Relaxed structures from a DFT study of EtNH2 adsorbed on Si(100)-(2×1), with one OH and one H on each dimer, and every OH on the same side of the row

They can include metastable forms and reference structures, such as a clean host or a free molecule. Learned potentials proposed many of the starting structures, and made any amorphous part.

A slab (C2H31NO4Si56), relaxed in r2SCAN+rVV10 with the first 32 atoms held:
94
Lattice="10.8715 0 0 0 10.8715 0 0 0 32" pbc="T T F"
H 0.806 0.806 5.006
H 6.239 0.804 5
H 1.912 1.912 5.006
H 7.35 1.914 5
H 3.524 3.524 5.006
H 8.957 3.522 5
H 4.63 4.63 5.006
H 10.068 4.632 5
H 0.804 6.239 5
H 6.242 6.242 5.006
H 7.348 7.348 5.006
H 1.914 7.35 5
H 3.522 8.957 5
H 8.959 8.959 5.006
H 4.632 10.068 5
H 10.066 10.066 5.006
Si 0 0 5.928
Si 5.436 0 5.928
Si 2.718 2.718 5.928
Si 8.154 2.718 5.928
Si 0 5.436 5.928
Si 5.436 5.436 5.928
Si 2.718 8.154 5.928
Si 8.154 8.154 5.928
Si 4.077 1.359 7.287
Si 9.513 1.359 7.287
Si 1.359 4.077 7.287
Si 6.795 4.077 7.287
Si 4.077 6.795 7.287
Si 9.513 6.795 7.287
Si 1.359 9.513 7.287
Si 6.795 9.513 7.287
Si 8.132 0.025 8.644
Si 5.46 2.704 8.644
Si 10.847 2.74 8.645
Si 8.17 5.411 8.643
Si 2.696 5.46 8.645
Si 0.028 8.135 8.643
Si 5.412 8.175 8.644
Si 2.736 10.844 8.643
Si 1.353 1.351 9.92
Si 4.084 4.088 9.926
Si 6.783 6.785 9.924
Si 9.521 9.52 9.919
Si 6.799 1.368 10.078
Si 9.507 4.075 10.079
Si 1.364 6.799 10.082
Si 4.071 9.506 10.08
Si 2.739 2.695 11.216
Si 8.179 8.128 11.212
Si 10.867 0.005 11.262
Si 5.428 5.444 11.275
Si 5.436 0.001 11.456
Si 8.153 2.722 11.492
Si 0.007 5.428 11.465
Si 2.728 8.142 11.498
Si 4.021 1.424 12.721
Si 1.45 3.99 12.67
Si 6.719 4.146 12.746
Si 9.448 6.848 12.722
Si 6.873 9.425 12.653
Si 1.294 9.581 12.732
Si 9.577 1.298 12.764
Si 4.131 6.714 12.795
Si 2.221 0.512 13.931
Si 0.521 2.241 13.944
Si 7.651 5.945 13.948
Si 5.96 7.681 13.941
Si 10.354 8.659 13.924
Si 8.62 10.346 13.923
Si 4.925 3.213 13.955
Si 3.177 4.892 13.997
H 2.6 0.149 15.332
H 5.305 2.816 15.344
H 10.69 8.301 15.341
H 8.029 5.594 15.351
O 0.103 2.713 15.483
O 2.632 5.199 15.507
O 5.579 8.235 15.477
H 2.123 8.289 15.533
O 8.006 10.633 15.453
H 2.644 6.197 15.781
H 6.168 8.933 15.79
H 0.666 3.406 15.85
H 8.513 0.353 16.017
N 2.658 7.727 16.19
H 3.617 8.072 16.157
H 1.335 9.885 17.368
H 1.102 7.396 17.527
C 2.089 7.865 17.538
C 1.983 9.3 18.025
H 2.963 9.782 18.041
H 2.71 7.273 18.214
H 1.568 9.341 19.034

A slab (C2H31NO4Si56), relaxed in r2SCAN+rVV10 with the first 32 atoms held:
94
Lattice="10.8715 0 0 0 10.8715 0 0 0 32" pbc="T T F"
H 0.806 0.806 5.006
H 6.239 0.804 5
H 1.912 1.912 5.006
H 7.35 1.914 5
H 3.524 3.524 5.006
H 8.957 3.522 5
H 4.63 4.63 5.006
H 10.068 4.632 5
H 0.804 6.239 5
H 6.242 6.242 5.006
H 7.348 7.348 5.006
H 1.914 7.35 5
H 3.522 8.957 5
H 8.959 8.959 5.006
H 4.632 10.068 5
H 10.066 10.066 5.006
Si 0 0 5.928
Si 5.436 0 5.928
Si 2.718 2.718 5.928
Si 8.154 2.718 5.928
Si 0 5.436 5.928
Si 5.436 5.436 5.928
Si 2.718 8.154 5.928
Si 8.154 8.154 5.928
Si 4.077 1.359 7.287
Si 9.513 1.359 7.287
Si 1.359 4.077 7.287
Si 6.795 4.077 7.287
Si 4.077 6.795 7.287
Si 9.513 6.795 7.287
Si 1.359 9.513 7.287
Si 6.795 9.513 7.287
Si 8.132 0.025 8.644
Si 5.46 2.704 8.644
Si 10.848 2.739 8.645
Si 8.171 5.41 8.643
Si 2.697 5.459 8.645
Si 0.029 8.135 8.643
Si 5.412 8.175 8.644
Si 2.735 10.844 8.643
Si 1.353 1.351 9.921
Si 4.084 4.087 9.927
Si 6.783 6.783 9.922
Si 9.523 9.52 9.917
Si 6.798 1.368 10.078
Si 9.506 4.074 10.079
Si 1.365 6.799 10.082
Si 4.07 9.507 10.08
Si 2.741 2.692 11.218
Si 8.182 8.125 11.207
Si 10.866 0.005 11.263
Si 5.427 5.444 11.275
Si 5.435 0.003 11.456
Si 8.152 2.721 11.493
Si 0.007 5.427 11.462
Si 2.728 8.143 11.498
Si 6.876 9.425 12.645
Si 4.02 1.422 12.729
Si 1.45 3.989 12.667
Si 6.717 4.145 12.746
Si 9.45 6.847 12.72
Si 1.293 9.581 12.733
Si 9.576 1.298 12.767
Si 4.133 6.716 12.795
Si 2.216 0.51 13.937
Si 0.52 2.244 13.945
Si 7.654 5.942 13.945
Si 5.969 7.681 13.934
Si 10.354 8.656 13.924
Si 8.618 10.341 13.921
Si 4.921 3.217 13.958
Si 3.172 4.898 13.996
H 2.584 0.14 15.341
H 5.301 2.823 15.349
H 8.03 5.595 15.349
H 10.691 8.298 15.34
O 7.992 10.619 15.448
O 0.104 2.725 15.482
O 2.617 5.213 15.501
O 5.603 8.242 15.471
H 2.077 8.307 15.644
H 0.662 3.426 15.84
H 2.644 6.212 15.778
H 6.185 8.952 15.77
H 8.505 0.315 16.03
H 3.657 8.079 16.019
N 2.712 7.738 16.196
C 2.397 7.855 17.629
H 1.374 7.497 17.775
H 2.426 8.899 17.963
H 3.317 5.97 18.138
H 4.394 7.361 18.283
C 3.369 7.018 18.438
H 3.145 7.087 19.503

A slab (C2H31NO4Si56), relaxed in r2SCAN+rVV10 with the first 32 atoms held:
94
Lattice="10.8715 0 0 0 10.8715 0 0 0 32" pbc="T T F"
H 0.806 0.806 5.006
H 6.239 0.804 5
H 1.912 1.912 5.006
H 7.35 1.914 5
H 3.524 3.524 5.006
H 8.957 3.522 5
H 4.63 4.63 5.006
H 10.068 4.632 5
H 0.804 6.239 5
H 6.242 6.242 5.006
H 7.348 7.348 5.006
H 1.914 7.35 5
H 3.522 8.957 5
H 8.959 8.959 5.006
H 4.632 10.068 5
H 10.066 10.066 5.006
Si 0 0 5.928
Si 5.436 0 5.928
Si 2.718 2.718 5.928
Si 8.154 2.718 5.928
Si 0 5.436 5.928
Si 5.436 5.436 5.928
Si 2.718 8.154 5.928
Si 8.154 8.154 5.928
Si 4.077 1.359 7.287
Si 9.513 1.359 7.287
Si 1.359 4.077 7.287
Si 6.795 4.077 7.287
Si 4.077 6.795 7.287
Si 9.513 6.795 7.287
Si 1.359 9.513 7.287
Si 6.795 9.513 7.287
Si 8.132 0.025 8.644
Si 5.462 2.704 8.644
Si 10.847 2.739 8.644
Si 8.167 5.411 8.644
Si 2.697 5.46 8.645
Si 0.03 8.137 8.643
Si 5.412 8.175 8.644
Si 2.735 10.842 8.643
Si 1.351 1.349 9.918
Si 4.087 4.089 9.926
Si 6.778 6.783 9.926
Si 9.524 9.523 9.919
Si 6.8 1.368 10.078
Si 9.506 4.074 10.077
Si 1.368 6.802 10.081
Si 4.07 9.505 10.081
Si 2.746 2.688 11.207
Si 8.183 8.124 11.204
Si 10.867 0.008 11.269
Si 5.42 5.447 11.287
Si 5.435 0.002 11.454
Si 8.155 2.719 11.494
Si 0.007 5.43 11.455
Si 2.728 8.145 11.504
Si 1.448 3.984 12.645
Si 6.879 9.425 12.64
Si 4.02 1.421 12.725
Si 6.72 4.144 12.744
Si 9.455 6.85 12.717
Si 1.295 9.584 12.736
Si 9.578 1.301 12.779
Si 4.124 6.719 12.818
Si 2.219 0.511 13.94
Si 0.531 2.252 13.947
Si 4.923 3.218 13.95
Si 7.659 5.941 13.938
Si 5.978 7.682 13.932
Si 10.362 8.653 13.926
Si 8.622 10.334 13.921
Si 3.152 4.881 13.991
H 2.592 0.151 15.343
H 5.296 2.825 15.344
H 8.031 5.597 15.345
H 10.697 8.288 15.336
O 7.986 10.602 15.449
O 0.157 2.775 15.48
O 2.503 5.105 15.479
O 5.649 8.241 15.48
H 0.734 3.489 15.786
H 6.218 8.973 15.751
H 8.498 0.294 16.036
H 2.953 5.765 16.132
H 2.303 8.264 16.073
H 4.391 7.287 16.685
N 3.526 6.917 17.076
C 2.509 7.982 17.109
H 0.84 6.621 17.245
H 2.88 8.88 17.616
C 1.243 7.484 17.777
H 0.481 8.264 17.791
H 3.725 6.596 18.017
H 1.439 7.189 18.812

A slab (C2H31NO4Si56), relaxed in r2SCAN+rVV10 with the first 32 atoms held:
94
Lattice="10.8715 0 0 0 10.8715 0 0 0 32" pbc="T T F"
H 0.806 0.806 5.006
H 6.239 0.804 5
H 1.912 1.912 5.006
H 7.35 1.914 5
H 3.524 3.524 5.006
H 8.957 3.522 5
H 4.63 4.63 5.006
H 10.068 4.632 5
H 0.804 6.239 5
H 6.242 6.242 5.006
H 7.348 7.348 5.006
H 1.914 7.35 5
H 3.522 8.957 5
H 8.959 8.959 5.006
H 4.632 10.068 5
H 10.066 10.066 5.006
Si 0 0 5.928
Si 5.436 0 5.928
Si 2.718 2.718 5.928
Si 8.154 2.718 5.928
Si 0 5.436 5.928
Si 5.436 5.436 5.928
Si 2.718 8.154 5.928
Si 8.154 8.154 5.928
Si 4.077 1.359 7.287
Si 9.513 1.359 7.287
Si 1.359 4.077 7.287
Si 6.795 4.077 7.287
Si 4.077 6.795 7.287
Si 9.513 6.795 7.287
Si 1.359 9.513 7.287
Si 6.795 9.513 7.287
Si 8.133 0.025 8.642
Si 5.461 2.705 8.644
Si 10.847 2.74 8.642
Si 8.166 5.413 8.646
Si 2.697 5.461 8.644
Si 0.029 8.136 8.644
Si 5.412 8.173 8.644
Si 2.736 10.841 8.643
Si 1.353 1.351 9.915
Si 4.087 4.093 9.926
Si 6.775 6.784 9.932
Si 9.521 9.521 9.919
Si 6.8 1.367 10.075
Si 9.508 4.077 10.075
Si 1.367 6.801 10.083
Si 4.068 9.498 10.082
Si 2.742 2.695 11.204
Si 8.177 8.128 11.211
Si 10.868 0.007 11.261
Si 5.415 5.449 11.294
Si 5.438 10.866 11.447
Si 8.156 2.723 11.485
Si 0.008 5.431 11.459
Si 2.731 8.134 11.511
Si 4.023 1.417 12.703
Si 1.455 3.992 12.656
Si 6.727 4.145 12.741
Si 9.449 6.848 12.72
Si 6.868 9.421 12.653
Si 1.297 9.583 12.731
Si 9.579 1.306 12.764
Si 4.123 6.711 12.841
Si 2.225 0.515 13.919
Si 0.533 2.245 13.933
Si 4.942 3.193 13.939
Si 7.655 5.943 13.947
Si 10.347 8.672 13.908
Si 8.613 10.354 13.913
Si 3.186 4.848 14.016
Si 5.967 7.684 13.963
H 2.604 0.17 15.322
H 5.312 2.792 15.33
H 8.042 5.586 15.346
H 10.657 8.344 15.336
O 8.013 10.64 15.45
O 0.159 2.734 15.48
O 5.627 8.232 15.499
O 2.683 4.938 15.569
H 2.477 8.458 15.703
H 0.807 3.36 15.833
H 6.202 8.95 15.79
H 8.511 0.382 15.998
H 2.256 5.758 16.014
H 0.705 7.192 16.638
C 2.525 8.138 16.748
N 1.661 6.954 16.885
H 3.555 7.822 16.919
H 1.139 9.647 17.453
H 2.837 10.123 17.55
C 2.148 9.285 17.669
H 1.646 6.646 17.853
H 2.18 8.97 18.715
